Relaxed structures from a DFT study of TiCl2 adsorbed on Si/Ti-terminated C54-TiSi2(131) (axes a < b < c)

They can include metastable forms and reference structures, such as a clean host or a free molecule. Learned potentials proposed many of the starting structures, and made any amorphous part.

A slab (Cl2Si48Ti25), relaxed in rev-vdW-DF2 with the first 36 atoms held:
75
Lattice="11.2998 0 0 -0.3276 9.7828 0 0 0 22.5" pbc="T T F"
Ti 2.534 0.134 6.02
Si -0.004 1.211 6
Si 8.731 2.317 6.04
Ti 6.192 3.394 6.02
Si 3.653 4.472 6
Si 1.088 5.578 6.04
Ti 9.849 6.655 6.02
Si 7.311 7.733 6
Si 4.746 8.839 6.04
Si 6.667 0.95 6.576
Si 4.103 2.057 6.615
Ti 1.564 3.134 6.596
Si 10.325 4.211 6.576
Si 7.76 5.317 6.615
Ti 5.221 6.395 6.596
Si 2.682 7.472 6.576
Si 0.117 8.578 6.615
Ti 8.879 9.656 6.596
Si 4.083 0.167 8.302
Si 1.518 1.274 8.342
Ti 10.279 2.351 8.322
Si 7.74 3.428 8.302
Si 5.175 4.535 8.342
Ti 2.636 5.612 8.322
Si 0.098 6.689 8.302
Si 8.832 7.796 8.342
Ti 6.294 8.873 8.322
Si 8.189 1.013 8.918
Ti 5.651 2.09 8.898
Si 3.112 3.168 8.878
Si 0.547 4.274 8.918
Ti 9.308 5.351 8.898
Si 6.769 6.428 8.878
Si 4.204 7.535 8.918
Ti 1.666 8.612 8.898
Si 10.427 9.69 8.878
Si 0.521 2.376 10.612
Si 9.275 3.497 10.645
Si 4.161 5.657 10.617
Si 7.834 8.904 10.624
Si 5.595 0.267 10.691
Ti 3.047 1.328 10.677
Ti 6.702 4.596 10.693
Si 1.604 6.779 10.681
Ti 10.368 7.85 10.665
Ti 9.733 1.034 11.204
Si 7.233 2.16 11.209
Ti 2.08 4.3 11.187
Si 10.877 5.397 11.187
Ti 5.748 7.567 11.223
Si 3.242 8.668 11.174
Si 4.606 3.262 11.278
Si 8.29 6.506 11.302
Si 0.621 9.78 11.279
Ti 7.128 0.288 12.895
Si 4.674 1.302 12.925
Ti 10.795 3.509 12.869
Si 8.36 4.511 12.919
Ti 3.13 6.802 12.89
Si 0.689 7.792 12.873
Si 1.972 2.467 12.963
Si 5.636 5.757 13.001
Si 9.291 8.988 12.991
Ti 2.539 0.001 13.449
Si 3.561 4.328 13.445
Si -0.035 1.032 13.486
Si 8.793 2.065 13.542
Ti 6.185 3.323 13.546
Si 1.102 5.336 13.505
Si 4.701 8.664 13.486
Ti 9.853 6.495 13.555
Si 7.231 7.638 13.571
Ti 7.477 5.569 15.034
Cl 6.27 3.758 15.952
Cl 9.49 6.378 15.963

A slab (Cl2Si48Ti25), relaxed in rev-vdW-DF2 with the first 36 atoms held:
75
Lattice="11.2998 0 0 -0.3276 9.7828 0 0 0 22.5" pbc="T T F"
Ti 2.534 0.134 6.02
Si -0.004 1.211 6
Si 8.731 2.317 6.04
Ti 6.192 3.394 6.02
Si 3.653 4.472 6
Si 1.088 5.578 6.04
Ti 9.849 6.655 6.02
Si 7.311 7.733 6
Si 4.746 8.839 6.04
Si 6.667 0.95 6.576
Si 4.103 2.057 6.615
Ti 1.564 3.134 6.596
Si 10.325 4.211 6.576
Si 7.76 5.317 6.615
Ti 5.221 6.395 6.596
Si 2.682 7.472 6.576
Si 0.117 8.578 6.615
Ti 8.879 9.656 6.596
Si 4.083 0.167 8.302
Si 1.518 1.274 8.342
Ti 10.279 2.351 8.322
Si 7.74 3.428 8.302
Si 5.175 4.535 8.342
Ti 2.636 5.612 8.322
Si 0.098 6.689 8.302
Si 8.832 7.796 8.342
Ti 6.294 8.873 8.322
Si 8.189 1.013 8.918
Ti 5.651 2.09 8.898
Si 3.112 3.168 8.878
Si 0.547 4.274 8.918
Ti 9.308 5.351 8.898
Si 6.769 6.428 8.878
Si 4.204 7.535 8.918
Ti 1.666 8.612 8.898
Si 10.427 9.69 8.878
Si 0.523 2.373 10.621
Si 9.277 3.495 10.648
Si 4.176 5.654 10.624
Si 7.836 8.926 10.618
Si 5.594 0.266 10.688
Ti 3.05 1.328 10.677
Ti 6.701 4.594 10.676
Si 1.613 6.779 10.685
Ti 10.367 7.85 10.673
Si 7.218 2.153 11.208
Ti 2.098 4.299 11.18
Si 10.881 5.41 11.196
Ti 5.745 7.58 11.175
Si 3.245 8.666 11.178
Ti 9.731 1.04 11.274
Si 4.606 3.26 11.301
Si 8.273 6.548 11.279
Si 0.634 9.764 11.282
Si 8.302 4.57 12.761
Ti 7.139 0.263 12.88
Si 4.683 1.286 12.935
Ti 10.785 3.505 12.872
Si 5.601 5.757 12.942
Ti 3.136 6.799 12.883
Si 0.685 7.754 12.934
Si 1.983 2.482 12.977
Si 9.278 8.926 13.007
Ti 2.232 9.763 13.448
Si 0.063 0.984 13.455
Ti 6.204 3.304 13.53
Si 3.594 4.319 13.487
Si 1.129 5.294 13.506
Si 7.186 7.572 13.497
Si 4.762 8.626 13.519
Si 8.834 2.013 13.568
Ti 9.851 6.454 13.555
Ti 8.719 3.993 15.07
Cl 6.531 3.682 15.899
Cl 9.675 5.974 15.946
